Relaxed surfaces of Zr2N (P42/mnm)

Miller indices refer to the conventional cell with roughly a = 5.4 Å, c = 3.3 Å. A slab's termination, or an adsorbate's site, needn't be the most stable one. Unless it was free, the lattice is the bulk crystal's, which may come from another functional.

A (100) slab with Zr2 beyond the crystal's formula (N5Zr12), relaxed in r2SCAN:
17
Lattice="3.3033 0 0 0 5.4143 0 0 0 29.0409" pbc="T T F"
Zr 1.652 1.323 7.348
Zr 0 3.916 8.108
N 1.652 2.709 9.037
Zr 0 1.488 10.075
Zr 1.652 4.19 10.777
N 0 5.408 11.799
Zr 1.652 1.168 12.819
Zr 0 3.873 13.49
N 1.652 2.707 14.52
Zr 0 1.541 15.551
Zr 1.652 4.246 16.222
N 0 0.006 17.242
Zr 1.652 1.224 18.264
Zr 0 3.926 18.966
N 1.652 2.705 20.004
Zr 0 1.498 20.933
Zr 1.652 4.091 21.693

A (100) slab with Zr2 beyond the crystal's formula (N8Zr18), relaxed in r2SCAN:
26
Lattice="3.3033 0 0 0 10.8286 0 0 0 28.0306" pbc="T T F"
Zr 1.652 9.632 7.738
N 0 10.808 8.389
Zr 1.652 1.214 9.529
Zr 1.652 6.824 9.469
Zr 0 9.394 10.329
Zr 0 3.969 10.376
N 1.652 2.743 11.211
N 1.652 8.122 11.276
Zr 0 6.852 12.213
Zr 0 1.499 12.261
Zr 1.652 9.592 13.033
Zr 1.652 4.174 13.065
N 0 0 14.015
N 0 5.414 14.015
Zr 1.652 1.237 14.997
Zr 1.652 6.655 14.966
Zr 0 3.976 15.818
Zr 0 9.33 15.77
N 1.652 2.707 16.755
N 1.652 8.086 16.82
Zr 0 1.435 17.701
Zr 0 6.86 17.654
Zr 1.652 9.615 18.501
Zr 1.652 4.005 18.561
N 0 0.021 19.642
Zr 1.652 1.197 20.292

A (100) slab with Zr8 beyond the crystal's formula (N6Zr20), relaxed in r2SCAN:
26
Lattice="6.3424 0 0 2.9016 5.6398 0 0 0 26.3338" pbc="T T F"
Zr 1.343 0.62 7.402
Zr 5.957 3.744 7.62
Zr 4.516 0.744 8.03
Zr 2.694 3.67 8.062
N 0.021 0.027 9.066
Zr 6.562 1.98 10.125
Zr 4.734 4.948 10.172
Zr 7.937 4.856 10.737
Zr 3.324 2.054 10.751
N 3.21 0.028 11.823
N 7.808 2.866 11.817
Zr 5.968 3.652 12.847
Zr 1.344 0.85 12.857
Zr 4.516 0.85 13.477
Zr 2.797 3.652 13.487
N 0.039 0.028 14.511
N 4.636 2.866 14.517
Zr 6.495 2.054 15.583
Zr 4.766 4.856 15.597
Zr 3.391 1.98 16.209
Zr 7.905 4.948 16.161
N 3.192 0.027 17.268
Zr 1.344 0.744 18.304
Zr 5.865 3.67 18.271
Zr 2.786 3.744 18.714
Zr 4.514 0.62 18.932

A (100) slab with Zr6 beyond the crystal's formula (N8Zr22), relaxed in r2SCAN:
30
Lattice="3.3033 0 0 0 10.8286 0 0 0 29.0409" pbc="T T F"
Zr 1.652 6.609 7.446
Zr 0 4.104 8.079
Zr 0 9.222 8.166
N 1.652 8.097 9.1
Zr 0 1.387 9.996
Zr 0 6.898 10.138
Zr 1.652 4.168 10.747
Zr 1.652 9.602 10.811
N 0 0.001 11.8
N 0 5.384 11.811
Zr 1.652 1.193 12.757
Zr 1.652 6.566 12.861
Zr 0 3.876 13.486
Zr 0 9.31 13.515
N 1.652 2.7 14.499
N 1.652 8.129 14.542
Zr 0 1.518 15.526
Zr 0 6.952 15.555
Zr 1.652 4.263 16.18
Zr 1.652 9.636 16.284
N 0 -0.001 17.241
N 0 5.445 17.23
Zr 1.652 1.227 18.23
Zr 1.652 6.66 18.294
Zr 0 3.931 18.903
Zr 0 9.442 19.045
N 1.652 2.731 19.941
Zr 0 1.606 20.875
Zr 0 6.725 20.962
Zr 1.652 4.22 21.595

A (100) slab with Zr6 beyond the crystal's formula (N3Zr12), relaxed in r2SCAN:
15
Lattice="3.3033 0 0 0 5.4143 0 0 0 29.0409" pbc="T T F"
Zr 1.652 0.678 7.807
Zr 0 3.61 8.038
Zr 0 1.572 10.236
Zr 1.652 4.347 10.671
N 0 5.386 11.82
Zr 1.652 1.088 12.938
Zr 0 3.802 13.422
N 1.652 2.707 14.52
Zr 0 1.612 15.619
Zr 1.652 4.327 16.103
N 0 0.028 17.221
Zr 1.652 1.068 18.37
Zr 0 3.842 18.805
Zr 0 1.805 21.003
Zr 1.652 4.736 21.234
